Relaxed surfaces of Cd3Zn2S5 (C2)

Miller indices refer to the conventional cell with roughly a = 12.6 Å, b = 5.7 Å, c = 8.9 Å, beta = 135.0°. A slab's termination, or an adsorbate's site, needn't be the most stable one. Unless it was free, the lattice is the bulk crystal's, which may come from another functional.

A (100) slab (9 Cd, 15 S and 6 Zn atoms), relaxed in r2SCAN+rVV10:
30
Lattice="5.665 0 0 0 8.8785 0 0 0 28.7548" pbc="T T F"
S 4.192 5.337 7.901
Zn 0.002 3.841 8.25
S 1.511 2.44 8.776
Cd 5.289 6.941 9.483
S 3.956 0.049 9.833
Cd 2.82 4.311 9.871
Cd 0.052 1.587 10.72
S 1.488 6.203 10.953
S 4.438 3.613 11.695
Zn 2.91 8 11.658
S 1.565 0.783 12.56
Zn 0.054 5.337 12.612
S 4.284 7.044 13.313
Cd 2.905 2.702 13.496
Cd 0.006 0 14.377
S 1.279 4.439 14.377
Cd 2.905 6.177 15.258
S 4.284 1.835 15.441
Zn 0.054 3.542 16.142
S 1.565 8.096 16.195
Zn 2.91 0.879 17.096
S 4.438 5.266 17.06
S 1.488 2.675 17.802
Cd 0.052 7.292 18.034
Cd 2.82 4.567 18.884
S 3.956 8.829 18.921
Cd 5.289 1.937 19.272
S 1.511 6.438 19.978
Zn 0.002 5.038 20.505
S 4.192 3.541 20.854

A (100) slab (15 Cd, 25 S and 10 Zn atoms), relaxed in r2SCAN+rVV10 with the first 18 atoms held:
50
Lattice="5.665 0 0 0 8.8785 0 0 0 37.7226" pbc="T T F"
Cd 2.833 6.192 15.22
S 4.252 1.816 15.441
Zn 5.657 3.539 16.158
S 1.526 8.106 16.231
S 4.359 5.27 17.007
Zn 2.824 0.959 17.081
S 1.419 2.681 17.797
Cd 0 7.184 18.019
S 4.046 0.058 18.861
Cd 2.826 4.498 18.861
Cd 0 1.811 19.704
S 1.419 6.314 19.925
Zn 2.824 8.036 20.642
S 4.359 3.725 20.715
S 1.526 0.889 21.491
Zn 5.657 5.456 21.565
S 4.252 7.179 22.281
Cd 2.833 2.803 22.503
S 4.157 5.334 7.904
Zn 5.629 3.836 8.255
S 1.474 2.437 8.782
Cd 5.254 6.94 9.484
S 3.925 0.052 9.827
Cd 2.783 4.308 9.87
Cd 0.018 1.584 10.732
S 1.453 6.203 10.953
Zn 2.873 8.005 11.647
S 4.398 3.61 11.696
S 1.532 0.778 12.569
Zn 0.018 5.332 12.61
S 4.251 7.048 13.303
Cd 2.872 2.703 13.504
S 1.227 4.427 14.378
Cd 5.643 8.864 14.388
Cd 5.643 0.131 23.335
S 1.227 4.568 23.345
Cd 2.872 6.292 24.219
S 4.251 1.947 24.42
Zn 0.018 3.663 25.112
S 1.532 8.217 25.153
S 4.398 5.385 26.027
Zn 2.873 0.99 26.075
S 1.453 2.792 26.77
Cd 0.018 7.411 26.991
S 3.925 0.065 27.895
Cd 2.783 4.687 27.853
Cd 5.254 2.055 28.239
S 1.474 6.558 28.941
Zn 5.629 5.159 29.467
S 4.157 3.661 29.819
